Relaxed crystal structures

V2B3 (Cmcm), relaxed in PBE:
{"group": "Cmcm", "cell": {"a": 3.036, "b": 18.404, "c": 2.979}, "sites": [["V", "4c", 0, 0.0706, 0.25], ["V", "4c", 0, 0.7951, 0.25], ["B", "4c", 0, 0.3823, 0.25], ["B", "4c", 0, 0.4764, 0.25], ["B", "4c", 0, 0.6689, 0.25]]}

LiVTe2 (P-3m1), relaxed in PBE:
{"group": "P-3m1", "cell": {"a": 4.026, "c": 6.627}, "sites": [["V", "1a", 0, 0, 0], ["Li", "1b", 0, 0, 0.5], ["Te", "2d", "1/3", "2/3", 0.2314]]}

KVTe2 (R-3m), relaxed in PBE:
{"group": "R-3m", "cell": {"a": 4.136, "c": 24.229}, "sites": [["V", "3a", 0, 0, 0], ["K", "3b", 0, 0, 0.5], ["Te", "6c", 0, 0, 0.2721]]}

CsVTe2 (I-4m2), relaxed in PBE:
{"group": "I-4m2", "cell": {"a": 4.484, "c": 15.249}, "sites": [["Cs", "2a", 0, 0, 0], ["V", "2c", 0, 0.5, 0.25], ["Te", "4e", 0, 0, 0.341]]}

CsLiVTe2 (I-4m2), relaxed in PBE:
{"group": "I-4m2", "cell": {"a": 4.635, "c": 15.324}, "sites": [["Cs", "2a", 0, 0, 0], ["V", "2c", 0, 0.5, 0.25], ["Li", "2d", 0, 0.5, 0.75], ["Te", "4e", 0, 0, 0.3467]]}

KVTe2 (P-3m1), relaxed in PBE:
{"group": "P-3m1", "cell": {"a": 4.125, "c": 8.151}, "sites": [["V", "1a", 0, 0, 0], ["K", "1b", 0, 0, 0.5], ["Te", "2d", "1/3", "2/3", 0.1829]]}

KVTe2 (P21/m), relaxed in PBE:
{"group": "P2_1/m", "cell": {"a": 6.957, "b": 4.159, "c": 8.539, "beta": 107.09}, "sites": [["K", "2e", 0.232, 0.25, 0.4931], ["V", "2e", 0.7212, 0.25, 0.0018], ["Te", "2e", 0.026, 0.25, 0.8316], ["Te", "2e", 0.4816, 0.25, 0.2007]]}

TiV2Co3Sb3 (Imm2), relaxed in PBE:
{"group": "Imm2", "cell": {"a": 4.133, "b": 12.397, "c": 5.858}, "sites": [["Ti", "2a", 0, 0, 0], ["V", "4d", 0, 0.3333, -0.0001], ["Sb", "2a", 0, 0, 0.5007], ["Sb", "4d", 0, 0.3317, 0.4993], ["Co", "2b", 0, 0.5, 0.7502], ["Co", "4d", 0, 0.1668, 0.7498]]}

NbV2Co3Sb3 (Imm2), relaxed in PBE:
{"group": "Imm2", "cell": {"a": 4.149, "b": 12.511, "c": 5.902}, "sites": [["Nb", "2a", 0, 0, 0], ["V", "4d", 0, 0.3343, 0.0045], ["Sb", "2a", 0, 0, 0.499], ["Sb", "4d", 0, 0.3273, 0.505], ["Co", "2b", 0, 0.5, 0.7424], ["Co", "4d", 0, 0.1626, 0.7567]]}

TaV2Co3Sb3 (Imm2), relaxed in PBE:
{"group": "Imm2", "cell": {"a": 4.145, "b": 12.522, "c": 5.905}, "sites": [["Ta", "2a", 0, 0, 0], ["V", "4d", 0, 0.3341, 0.0054], ["Sb", "2a", 0, 0, 0.4991], ["Sb", "4d", 0, 0.3273, 0.5055], ["Co", "2b", 0, 0.5, 0.7413], ["Co", "4d", 0, 0.1621, 0.7573]]}
